Relaxed structures from a DFT study of these cases:
- diethylzinc adsorbed on amorphous Al2O3 with 7.2 OH per nm²
- the reaction O-H* + ZnEt2 → O-ZnEt* + C2H6 (ZnEt2 = diethylzinc) on amorphous Al2O3 with 7.2 OH per nm²
- the reaction ZnEt2 → ZnEt* + Et* (ZnEt2 = diethylzinc) on amorphous Al2O3 with 7.2 OH per nm²

They can include metastable forms and reference structures, such as a clean host or a free molecule. Learned potentials proposed many of the starting structures, and made any amorphous part.

A slab (Al36C2H18O61Zn), relaxed in r2SCAN+rVV10 with the first 52 atoms held:
118
Lattice="10.3634 0 0 -0.0736 10.699 0 0 0 35" pbc="T T F"
H 0.559 4.656 6
H 9.607 0.713 6.198
H 5.632 10.403 6.731
O 0.467 5.129 6.828
O 9.748 10.666 6.761
H 9.216 6.821 7.071
O 5.081 10.394 7.52
H 5.85 3.325 7.611
H 1.074 0.032 7.696
O 8.667 6.339 7.703
O 9.895 2.857 7.856
O 7.309 9.059 7.923
O 7.394 1.112 8.008
O 5.21 2.731 8.013
O 2.407 3.369 8.13
Al 9.449 4.684 8.081
Al 1.776 5.05 8.104
O 2.843 6.349 8.106
Al 8.641 10.293 8.097
O 1.708 0.529 8.281
Al 1.059 2.227 8.485
Al 5.694 1.061 8.626
O 7.882 4.029 8.639
O 9.609 8.793 8.656
Al 8.473 2.212 8.85
Al 5.698 9.097 8.78
Al 8.071 7.672 8.858
O 3.776 9.044 9.201
Al 3.864 3.176 9.336
O 0.419 4.942 9.326
O 9.387 0.712 9.424
Al 3.141 7.388 9.432
O 4.031 1.361 9.509
O 6.329 7.542 9.528
Al 2.936 10.63 9.5
O 5.972 10.427 9.972
Al 6.879 4.149 10.114
O 0.801 2.328 10.245
O 5.134 4.168 10.174
Al 10.305 8.272 10.16
O 1.593 7.613 10.329
O 9.011 7.104 10.36
O 7.605 2.534 10.503
O 2.728 4.054 10.619
Al 0.226 0.58 10.739
O 4.096 6.629 10.674
Al 0.954 4.024 10.782
O 1.936 10.629 10.955
O 7.274 5.504 11.122
Al 5.875 6.843 11.183
O 9.971 9.604 11.252
Al 4.009 4.947 11.604
Al 8.888 5.932 11.696
Al 5.93 10.141 11.666
O 10.06 4.553 11.96
Al 8.067 1.8 12.066
Al 1.974 7.268 12.083
O 9.809 1.365 12.209
O 6.342 8.42 12.182
O 7.142 0.412 12.478
O 2.466 5.649 12.567
O 5.229 5.953 12.615
O 4.418 10.535 12.564
O 0.255 7.439 12.681
Al 2.545 10.38 12.685
O 4.514 3.548 12.781
Al 10.056 9.142 12.898
O 2.729 8.525 13.065
O 7.621 3.07 13.187
O 2.315 1.404 13.348
O 8.612 5.931 13.508
O 0.87 10.211 13.533
Al 0.412 1.199 13.719
Al 3.485 2.582 13.839
Al 6.009 3.277 13.795
Al 9.689 4.369 13.812
Al 7.028 8.508 13.846
O 8.783 8.636 13.977
Al 5.108 0.118 14.232
Al 2.264 5.349 14.306
Al 5.123 6.117 14.315
O 0.302 2.913 14.358
O 5.034 1.863 14.525
O 0.55 5.527 14.544
Al 9.946 7.049 14.458
H 1.241 3.247 14.685
O 2.621 3.738 14.806
O 6.474 7.138 14.799
O 6.53 9.98 14.765
O 9.404 0.905 14.92
O 6.045 4.692 14.911
O 3.487 6.56 14.88
Al 2.82 8.325 14.936
Al 7.635 5.622 15.079
O 3.769 9.898 15.082
O 0.97 8.06 15.207
O 8.66 4.145 15.333
Al 7.988 10.663 15.58
Al 9.151 2.504 15.833
O 8.84 6.746 15.94
H 0.77 8.367 16.098
O 7.556 1.586 16.257
H 8.535 7.592 16.327
H 6.843 1.834 16.844
O 2.978 8.35 16.809
O 8.39 9.442 16.758
Zn 4.217 9.851 16.986
O 10.078 2.445 17.279
H 3.006 7.53 17.304
H 0.167 3.224 17.596
H 8.783 9.726 17.585
H 6.156 0.399 18.182
C 5.212 10.518 18.498
H 6.366 8.706 18.871
H 4.643 0.508 19.055
C 5.676 9.368 19.399
H 4.837 8.759 19.745
H 6.194 9.736 20.29

A slab (Al36C2H18O61Zn), relaxed in r2SCAN+rVV10 with the first 52 atoms held:
118
Lattice="10.3634 0 0 -0.0736 10.699 0 0 0 35" pbc="T T F"
H 0.559 4.656 6
H 9.607 0.713 6.198
H 5.632 10.403 6.731
O 0.467 5.129 6.828
O 9.748 10.666 6.761
H 9.216 6.821 7.071
O 5.081 10.394 7.52
H 5.85 3.325 7.611
H 1.074 0.032 7.696
O 8.667 6.339 7.703
O 9.895 2.857 7.856
O 7.309 9.059 7.923
O 7.394 1.112 8.008
O 5.21 2.731 8.013
O 2.407 3.369 8.13
Al 9.449 4.684 8.081
Al 1.776 5.05 8.104
O 2.843 6.349 8.106
Al 8.641 10.293 8.097
O 1.708 0.529 8.281
Al 1.059 2.227 8.485
Al 5.694 1.061 8.626
O 7.882 4.029 8.639
O 9.609 8.793 8.656
Al 8.473 2.212 8.85
Al 5.698 9.097 8.78
Al 8.071 7.672 8.858
O 3.776 9.044 9.201
Al 3.864 3.176 9.336
O 0.419 4.942 9.326
O 9.387 0.712 9.424
Al 3.141 7.388 9.432
O 4.031 1.361 9.509
O 6.329 7.542 9.528
Al 2.936 10.63 9.5
O 5.972 10.427 9.972
Al 6.879 4.149 10.114
O 0.801 2.328 10.245
O 5.134 4.168 10.174
Al 10.305 8.272 10.16
O 1.593 7.613 10.329
O 9.011 7.104 10.36
O 7.605 2.534 10.503
O 2.728 4.054 10.619
Al 0.226 0.58 10.739
O 4.096 6.629 10.674
Al 0.954 4.024 10.782
O 1.936 10.629 10.955
O 7.274 5.504 11.122
Al 5.875 6.843 11.183
O 9.971 9.604 11.252
Al 4.009 4.947 11.604
Al 8.887 5.931 11.696
Al 5.934 10.139 11.664
O 10.062 4.554 11.961
Al 8.065 1.799 12.066
Al 1.973 7.266 12.08
O 9.808 1.368 12.206
O 6.344 8.419 12.182
O 7.151 0.403 12.479
O 2.468 5.65 12.571
O 5.228 5.956 12.617
O 4.422 10.54 12.553
O 0.256 7.441 12.685
Al 2.549 10.382 12.689
O 4.513 3.553 12.78
Al 10.057 9.145 12.898
O 2.729 8.524 13.054
O 7.615 3.066 13.189
O 2.31 1.412 13.34
O 8.615 5.93 13.509
O 0.87 10.214 13.538
Al 0.41 1.204 13.714
Al 3.483 2.586 13.835
Al 6.006 3.279 13.798
Al 9.694 4.371 13.816
Al 7.029 8.513 13.845
O 8.784 8.638 13.978
Al 5.104 0.122 14.225
Al 2.268 5.354 14.311
Al 5.126 6.122 14.316
O 0.307 2.916 14.358
O 5.029 1.865 14.519
O 0.552 5.529 14.548
Al 9.948 7.051 14.457
H 1.244 3.248 14.685
O 2.627 3.743 14.81
O 6.479 7.139 14.798
O 6.522 9.981 14.77
O 9.392 0.914 14.909
O 6.044 4.695 14.911
O 3.489 6.573 14.886
Al 2.824 8.335 14.921
O 3.729 9.924 15.039
Al 7.636 5.622 15.078
O 0.98 8.058 15.211
O 8.659 4.142 15.333
Al 7.986 10.665 15.577
Al 9.141 2.501 15.84
O 8.843 6.747 15.939
H 0.784 8.352 16.107
O 7.56 1.574 16.287
H 8.533 7.593 16.323
O 2.991 8.408 16.81
O 8.392 9.447 16.759
H 6.913 1.758 16.971
Zn 4.032 10.02 16.99
O 10.083 2.442 17.28
H 3.047 7.614 17.344
H 0.202 3.216 17.564
H 8.846 9.733 17.553
H 4.96 1.536 17.695
C 4.965 0.559 18.196
H 6.012 0.25 18.3
H 3.276 1.007 19.505
C 4.315 0.681 19.577
H 4.244 10.426 20.108
H 4.839 1.404 20.209

A slab (Al36C4H24O61Zn), relaxed in r2SCAN+rVV10 with the first 52 atoms held:
126
Lattice="10.3634 0 0 -0.0736 10.699 0 0 0 35" pbc="T T F"
H 0.559 4.656 6
H 9.607 0.713 6.198
H 5.632 10.403 6.731
O 0.467 5.129 6.828
O 9.748 10.666 6.761
H 9.216 6.821 7.071
O 5.081 10.394 7.52
H 5.85 3.325 7.611
H 1.074 0.032 7.696
O 8.667 6.339 7.703
O 9.895 2.857 7.856
O 7.309 9.059 7.923
O 7.394 1.112 8.008
O 5.21 2.731 8.013
O 2.407 3.369 8.13
Al 9.449 4.684 8.081
Al 1.776 5.05 8.104
O 2.843 6.349 8.106
Al 8.641 10.293 8.097
O 1.708 0.529 8.281
Al 1.059 2.227 8.485
Al 5.694 1.061 8.626
O 7.882 4.029 8.639
O 9.609 8.793 8.656
Al 8.473 2.212 8.85
Al 5.698 9.097 8.78
Al 8.071 7.672 8.858
O 3.776 9.044 9.201
Al 3.864 3.176 9.336
O 0.419 4.942 9.326
O 9.387 0.712 9.424
Al 3.141 7.388 9.432
O 4.031 1.361 9.509
O 6.329 7.542 9.528
Al 2.936 10.63 9.5
O 5.972 10.427 9.972
Al 6.879 4.149 10.114
O 0.801 2.328 10.245
O 5.134 4.168 10.174
Al 10.305 8.272 10.16
O 1.593 7.613 10.329
O 9.011 7.104 10.36
O 7.605 2.534 10.503
O 2.728 4.054 10.619
Al 0.226 0.58 10.739
O 4.096 6.629 10.674
Al 0.954 4.024 10.782
O 1.936 10.629 10.955
O 7.274 5.504 11.122
Al 5.875 6.843 11.183
O 9.971 9.604 11.252
Al 4.009 4.947 11.604
Al 5.884 10.104 11.631
Al 8.888 5.916 11.696
O 10.065 4.551 11.948
Al 8.01 1.816 12.09
Al 2.013 7.193 12.128
O 9.729 1.283 12.211
O 6.382 8.452 12.202
O 4.391 10.54 12.49
O 6.871 0.544 12.582
O 5.287 5.945 12.593
O 4.549 3.551 12.735
O 2.556 5.637 12.711
O 0.289 7.455 12.673
Al 2.556 10.384 12.662
Al 10.08 9.135 12.868
O 2.749 8.554 13.042
O 7.614 3.094 13.189
O 2.289 1.397 13.276
O 8.629 5.944 13.5
O 0.868 10.198 13.599
Al 0.371 1.224 13.724
Al 3.516 2.535 13.704
Al 6.018 3.341 13.791
Al 9.767 4.38 13.83
Al 7.093 8.519 13.878
Al 5.42 0.266 13.986
O 8.843 8.629 13.971
Al 5.2 6.157 14.277
O 0.218 2.884 14.353
Al 9.953 7.057 14.429
O 5.056 1.908 14.477
O 0.561 5.583 14.51
O 2.632 3.637 14.743
H 1.681 3.288 14.787
Al 2.287 5.422 14.825
O 6.545 7.151 14.802
O 6.624 9.993 14.79
O 6.06 4.724 14.914
O 3.651 6.706 14.857
Al 2.983 8.364 14.861
O 3.91 10.004 14.905
O 9.432 0.827 14.961
H 0.787 9.125 14.984
Al 7.682 5.629 15.092
O 1.018 8.197 15.243
O 8.687 4.177 15.351
Al 8.014 10.688 15.702
Al 9.255 2.524 15.762
H 3.881 10.224 15.846
O 8.889 6.777 15.939
O 7.582 1.64 16.245
H 8.571 7.618 16.33
O 3.006 8.529 16.735
O 8.345 9.432 16.848
C 2.147 5.352 16.861
H 7.008 1.92 16.957
H 1.545 4.443 17.005
O 10.125 2.39 17.249
H 4.018 4.337 17.247
H 3.713 8.054 17.179
Zn 1.211 8.046 17.336
H 1.501 6.091 17.387
H 4.12 6.057 17.523
C 3.455 5.191 17.637
H 8.921 9.589 17.598
H 0.046 3.172 17.719
H 3.327 5.027 18.713
H 9.509 7.67 18.705
C 0.122 8.101 18.936
H -0.044 9.144 19.23
H 0.947 6.289 19.83
C 0.777 7.336 20.091
H 1.745 7.762 20.364
H 0.152 7.35 20.989

A slab (Al36C4H24O61Zn), relaxed in r2SCAN+rVV10 with the first 52 atoms held:
126
Lattice="10.3634 0 0 -0.0736 10.699 0 0 0 35" pbc="T T F"
H 0.559 4.656 6
H 9.607 0.713 6.198
H 5.632 10.403 6.731
O 0.467 5.129 6.828
O 9.748 10.666 6.761
H 9.216 6.821 7.071
O 5.081 10.394 7.52
H 5.85 3.325 7.611
H 1.074 0.032 7.696
O 8.667 6.339 7.703
O 9.895 2.857 7.856
O 7.309 9.059 7.923
O 7.394 1.112 8.008
O 5.21 2.731 8.013
O 2.407 3.369 8.13
Al 9.449 4.684 8.081
Al 1.776 5.05 8.104
O 2.843 6.349 8.106
Al 8.641 10.293 8.097
O 1.708 0.529 8.281
Al 1.059 2.227 8.485
Al 5.694 1.061 8.626
O 7.882 4.029 8.639
O 9.609 8.793 8.656
Al 8.473 2.212 8.85
Al 5.698 9.097 8.78
Al 8.071 7.672 8.858
O 3.776 9.044 9.201
Al 3.864 3.176 9.336
O 0.419 4.942 9.326
O 9.387 0.712 9.424
Al 3.141 7.388 9.432
O 4.031 1.361 9.509
O 6.329 7.542 9.528
Al 2.936 10.63 9.5
O 5.972 10.427 9.972
Al 6.879 4.149 10.114
O 0.801 2.328 10.245
O 5.134 4.168 10.174
Al 10.305 8.272 10.16
O 1.593 7.613 10.329
O 9.011 7.104 10.36
O 7.605 2.534 10.503
O 2.728 4.054 10.619
Al 0.226 0.58 10.739
O 4.096 6.629 10.674
Al 0.954 4.024 10.782
O 1.936 10.629 10.955
O 7.274 5.504 11.122
Al 5.875 6.843 11.183
O 9.971 9.604 11.252
Al 4.009 4.947 11.604
Al 5.883 10.124 11.642
Al 8.89 5.93 11.7
O 10.062 4.554 11.952
Al 8.009 1.813 12.089
Al 1.996 7.278 12.08
O 9.729 1.306 12.218
O 6.367 8.454 12.196
O 4.387 10.549 12.502
O 6.885 0.547 12.583
O 2.468 5.647 12.559
O 5.238 5.966 12.613
O 0.289 7.443 12.68
Al 2.551 10.393 12.694
O 4.491 3.595 12.807
Al 10.1 9.142 12.899
O 2.76 8.527 13.066
O 7.609 3.113 13.179
O 2.294 1.442 13.293
O 8.624 5.944 13.504
O 0.892 10.234 13.531
Al 0.386 1.219 13.73
Al 3.506 2.542 13.798
Al 6.012 3.344 13.804
Al 9.69 4.36 13.819
Al 7.074 8.526 13.874
O 8.823 8.627 13.957
Al 5.349 0.228 14.052
Al 2.25 5.394 14.294
Al 5.142 6.149 14.315
O 0.205 2.894 14.359
O 5.062 1.912 14.504
O 0.549 5.523 14.547
Al 9.964 7.061 14.461
H 1.583 3.334 14.77
O 2.554 3.704 14.774
O 6.493 7.158 14.792
O 6.624 10.002 14.802
O 6.039 4.728 14.925
O 3.501 6.532 14.858
Al 2.876 8.33 14.941
O 3.852 10.014 14.895
O 9.468 0.849 15.016
Al 7.645 5.654 15.087
O 1.014 8.042 15.196
O 8.629 4.175 15.338
Al 8.041 10.657 15.706
Al 9.231 2.541 15.762
O 8.853 6.772 15.935
H 3.791 10.183 15.853
H 2.01 0.737 16.136
H 0.911 8.236 16.137
O 7.642 1.61 16.323
H 8.561 7.618 16.341
O 3.135 8.492 16.683
O 8.406 9.397 16.84
H 6.969 1.893 16.943
C 2.202 0.956 17.198
H 3.158 7.705 17.227
O 10.128 2.824 17.257
H 0.466 5.664 17.258
H 3.238 0.647 17.388
H 2.972 5.154 17.358
H 9.07 9.568 17.512
Zn 1.94 2.864 17.553
H 9.91 3.701 17.591
H 1.287 9.735 17.843
H 0.221 0.412 17.906
C 1.26 0.105 18.058
C 2.268 4.724 18.085
C 1.027 5.618 18.196
H 1.264 6.653 18.474
H 2.812 4.733 19.037
H 0.338 5.254 18.966
H 1.465 0.233 19.124
